Relaxed structures from a DFT study of the aqueous equilibrium [Al(H2O)6]³⁺ + C7H5O2⁻ ⇌ [Al(C7H5O2)(H2O)5]²⁺ + H2O; ligand, in any protonation state: benzoate

They can include metastable forms and fragments. Learned potentials proposed many of the starting structures.

A dissolved species (1 Al, 7 C, 15 H and 7 O atoms, charge +2, singlet), relaxed in B3LYP-D4 in a continuum of water:
30
pbc="F F F"
Al -1.271 -1.701 -0.203
O -0.252 -0.197 0.079
C 1.021 0.028 0.055
C 1.45 1.441 0.253
C 0.497 2.457 0.436
C 0.91 3.778 0.618
C 2.274 4.092 0.618
C 3.227 3.083 0.436
C 2.818 1.761 0.254
O 1.866 -0.879 -0.122
H -0.564 2.208 0.434
H 0.166 4.565 0.76
H 2.596 5.127 0.761
H 4.292 3.328 0.436
H 3.557 0.971 0.111
O -1.458 -2.076 1.684
O -2.467 -3.18 -0.495
O -1.245 -1.515 -2.134
O -2.815 -0.581 -0.09
O 0.25 -2.822 -0.252
H -2.49 -3.637 -1.353
H -3.688 -0.858 -0.415
H 0.347 -3.526 -0.915
H -1.777 -0.813 -2.548
H -1.896 -1.423 2.256
H -0.388 -1.532 -2.595
H -0.688 -2.415 2.172
H -2.606 -3.846 0.2
H -2.743 0.384 -0.185
H 1.076 -2.22 -0.256

A dissolved species (1 Al, 7 C, 15 H and 7 O atoms, charge +2, singlet), relaxed in B3LYP-D4 in a continuum of water:
30
pbc="F F F"
Al 1.682 1.297 -0.191
O 0.184 0.231 -0.13
C -0.485 -0.296 0.842
C -1.616 -1.189 0.464
C -2.407 -1.775 1.467
C -3.465 -2.616 1.121
C -3.741 -2.877 -0.227
C -2.956 -2.295 -1.229
C -1.897 -1.453 -0.887
O -0.214 -0.083 2.045
H -2.187 -1.568 2.515
H -4.078 -3.069 1.904
H -4.57 -3.536 -0.496
H -3.171 -2.499 -2.281
H -1.283 -0.997 -1.664
O 0.665 2.936 -0.338
O 1.714 1.51 1.686
O 1.658 1.107 -2.091
O 3.257 2.385 -0.401
O 2.901 -0.207 -0.086
H 0.247 3.302 0.46
H 0.03 3.039 -1.068
H 1.002 0.888 2.077
H 2.537 1.44 2.196
H 0.868 0.774 -2.55
H 2.111 1.734 -2.68
H 3.23 3.338 -0.209
H 4.125 2.049 -0.119
H 2.967 -0.811 -0.846
H 2.893 -0.759 0.715

A dissolved species (1 Al, 7 C, 15 H and 7 O atoms, charge +2, singlet), relaxed in B3LYP-D4 in a continuum of water:
30
pbc="F F F"
Al 0.096 0.62 2.039
O 0.112 0.016 0.302
C -0.822 -0.22 -0.559
C -0.382 -0.645 -1.918
C -1.341 -0.924 -2.906
C -0.937 -1.324 -4.18
C 0.426 -1.448 -4.476
C 1.385 -1.171 -3.494
C 0.984 -0.77 -2.219
O -2.039 -0.106 -0.287
H -2.402 -0.826 -2.67
H -1.686 -1.539 -4.946
H 0.741 -1.762 -5.474
H 2.449 -1.268 -3.725
H 1.728 -0.553 -1.452
O -0.042 2.484 1.514
O 0.256 -1.156 2.788
O 1.992 0.728 1.945
O -1.785 0.483 2.16
O 0.233 1.272 3.843
H -2.317 1.18 2.579
H -0.508 -1.757 2.76
H -0.09 2.162 4.068
H 0.734 2.911 1.11
H 2.515 0.531 1.151
H -2.137 0.29 1.22
H 2.579 1.026 2.658
H 0.031 0.686 4.592
H -0.818 2.764 0.998
H 1.046 -1.684 2.578

A dissolved species (1 Al, 7 C, 15 H and 7 O atoms, charge +2, singlet), relaxed in B3LYP-D4 in a continuum of water:
30
pbc="F F F"
Al 0.087 0.749 1.959
O 0.106 0.096 0.241
C -0.794 -0.447 -0.511
C -0.366 -0.832 -1.886
C -1.284 -1.438 -2.759
C -0.889 -1.802 -4.047
C 0.424 -1.562 -4.471
C 1.342 -0.958 -3.605
C 0.95 -0.593 -2.316
O -1.967 -0.651 -0.124
H -2.305 -1.624 -2.423
H -1.606 -2.275 -4.723
H 0.732 -1.846 -5.481
H 2.366 -0.77 -3.935
H 1.663 -0.123 -1.637
O -0.517 2.508 1.414
O 0.708 -0.934 2.678
O 1.888 1.312 1.67
O -1.69 0.18 2.251
O 0.22 1.492 3.732
H -2.346 0.767 2.661
H 1.631 -1.04 2.964
H -0.229 2.327 3.946
H 0.092 3.078 0.913
H 2.4 0.976 0.915
H -2.047 -0.173 1.36
H 2.503 1.504 2.398
H 0.169 0.92 4.517
H -1.393 2.594 0.998
H 0.152 -1.434 3.301

A dissolved species with 12 outer waters (1 Al, 7 C, 39 H and 19 O atoms, charge +2, singlet), relaxed in B3LYP-D4 in a continuum of water:
66
pbc="F F F"
Al 0.04 -0.294 0.885
O 0.069 -0.787 -0.936
C -0.823 -1.185 -1.766
C -0.377 -1.445 -3.166
C -1.331 -1.612 -4.184
C -0.92 -1.851 -5.496
C 0.444 -1.938 -5.799
C 1.398 -1.784 -4.786
C 0.99 -1.534 -3.475
O -2.027 -1.364 -1.448
H -2.393 -1.546 -3.942
H -1.665 -1.972 -6.286
H 0.764 -2.129 -6.826
H 2.463 -1.86 -5.019
H 1.73 -1.424 -2.681
O -0.484 1.491 0.489
O 0.584 -2.084 1.343
O 1.883 0.214 0.707
O -1.789 -0.838 1.063
O 0.06 0.149 2.741
H -2.444 -0.212 1.488
H 1.516 -2.218 1.647
H 0.011 1.101 3.007
H 0.178 2.161 0.147
H 2.186 0.469 -0.212
H -2.121 -1.071 0.142
H 2.166 0.97 1.295
H 0.72 -0.294 3.354
H -1.396 1.774 0.204
H -0.028 -2.593 1.94
O -4.135 0.466 -1.708
H -4.729 0.114 -1.003
H -3.411 -0.191 -1.761
O -2.922 2.297 -0.17
H -3.384 1.703 -0.827
H -3.043 3.209 -0.474
O 1.362 3.216 -0.333
H 1.853 2.617 -0.938
H 1.879 3.169 0.498
O 3.171 -1.955 2.088
H 3.911 -2.547 1.881
H 3.247 -1.189 1.488
O 0.122 2.745 3.494
H -0.483 3.359 3.049
H 0.038 2.937 4.441
O -3.619 0.834 1.997
H -3.595 1.2 2.894
H -3.438 1.58 1.377
O 2.665 1.149 -1.659
H 3.639 1.16 -1.842
H 2.246 0.777 -2.45
O 2.492 2.403 2.115
H 1.752 2.601 2.733
H 3.313 2.544 2.61
O -5.649 -0.353 0.482
H -5.017 -0.005 1.15
H -5.659 -1.312 0.621
O 5.341 1.182 -2.146
H 5.831 0.543 -1.604
H 5.752 2.038 -1.945
O 1.88 -0.94 4.314
H 1.543 -1.647 4.886
H 2.458 -1.391 3.659
O -1.436 -3.175 2.701
H -1.46 -3.005 3.655
H -1.918 -2.426 2.299
